Relaxed structures: In0.25Ga0.75As/Al0.375Ga0.625As0.875Sb0.125 on GaAs(001)

Each layer is strained to the substrate's lattice, and an alloy is one quasirandom cell.

A superlattice of the two layers (Al9As46Ga32In7Sb2), relaxed in r2SCAN:
96
Lattice="7.9917 0 0 0 7.9917 0 0 0 34.9209" pbc="T T T"
Ga 4.046 0.003 0.683
In 7.953 0.003 0.677
Ga 4.034 3.992 0.678
Ga 7.951 3.992 0.663
As 1.991 3.994 2
As 2.098 0.002 2.093
As 5.995 3.987 2.18
As 5.909 0.01 2.272
Ga 5.978 5.977 3.644
In 2.009 2.023 3.671
Ga 5.976 2.017 3.684
In 2.01 5.968 3.665
As 4.082 2.01 5.219
As 7.901 2 5.196
As 4.103 5.98 5.183
As 7.883 5.991 5.161
Ga 4.044 4.011 6.601
Ga 7.938 4.011 6.599
Ga 4.045 7.974 6.6
Ga 7.94 7.975 6.598
As 2.007 4.081 7.934
As 1.998 7.903 7.953
As 5.992 0.002 8.085
As 5.978 3.996 8.067
In 2.021 2.008 9.488
Ga 5.977 2.012 9.487
Ga 2.02 5.978 9.466
Ga 5.982 5.982 9.479
As 7.984 5.911 10.853
As 4.018 5.996 10.938
As 4.109 1.993 11.034
As 7.885 2.087 10.95
Ga 4.049 4.017 12.404
Ga 7.929 4.024 12.397
Ga 4.063 7.969 12.418
In 7.932 7.968 12.421
As 1.99 4.003 13.702
As 2.099 7.99 13.805
As 5.989 4.024 13.933
As 5.901 7.975 14.035
In 2.011 2.031 15.368
Ga 5.97 2.026 15.399
In 2.012 5.966 15.38
Ga 5.969 5.975 15.436
As 4.072 2.019 16.934
As 7.905 2.003 16.895
As 7.912 5.992 16.913
As 4.066 5.977 16.953
Al 4.014 0.006 18.328
Al 7.969 0.005 18.311
Al 7.97 3.993 18.315
Ga 4.016 3.994 18.362
As 1.992 0.004 19.726
As 5.996 0.003 19.742
As 1.987 3.993 19.741
As 6.006 3.994 19.757
Ga 5.994 1.998 21.149
Ga 5.993 5.995 21.143
Ga 1.996 1.997 21.179
Ga 1.996 5.996 21.171
As 4.023 1.996 22.58
As 7.963 1.997 22.581
As 4.022 5.997 22.573
As 7.963 5.994 22.573
Ga 4.078 4 23.991
Ga 7.91 4 23.992
Ga 4.075 7.988 23.999
Al 7.889 7.987 23.983
Sb 1.988 0.006 25.518
As 5.995 0.002 25.509
Sb 1.998 3.986 25.523
As 5.994 3.991 25.504
Ga 5.994 5.991 26.944
Al 5.994 1.996 26.951
Ga 1.997 5.995 27.12
Al 1.997 1.992 27.162
As 4.036 6.004 28.45
As 4.047 1.986 28.46
As 7.939 1.993 28.473
As 7.95 5.996 28.463
Ga 4.019 4 29.851
Al 7.976 3.999 29.879
Al 4.019 7.988 29.891
Al 7.974 7.987 29.896
As 2.022 3.998 31.266
As 5.979 3.998 31.284
As 2.004 7.988 31.302
As 5.994 7.987 31.322
Ga 2.027 2.015 32.721
Ga 5.977 2.015 32.705
Ga 2.027 5.975 32.726
Ga 5.977 5.974 32.709
As 7.981 2.088 34.075
As 7.979 5.901 34.082
As 4.022 1.997 34.169
As 4.023 5.993 34.176
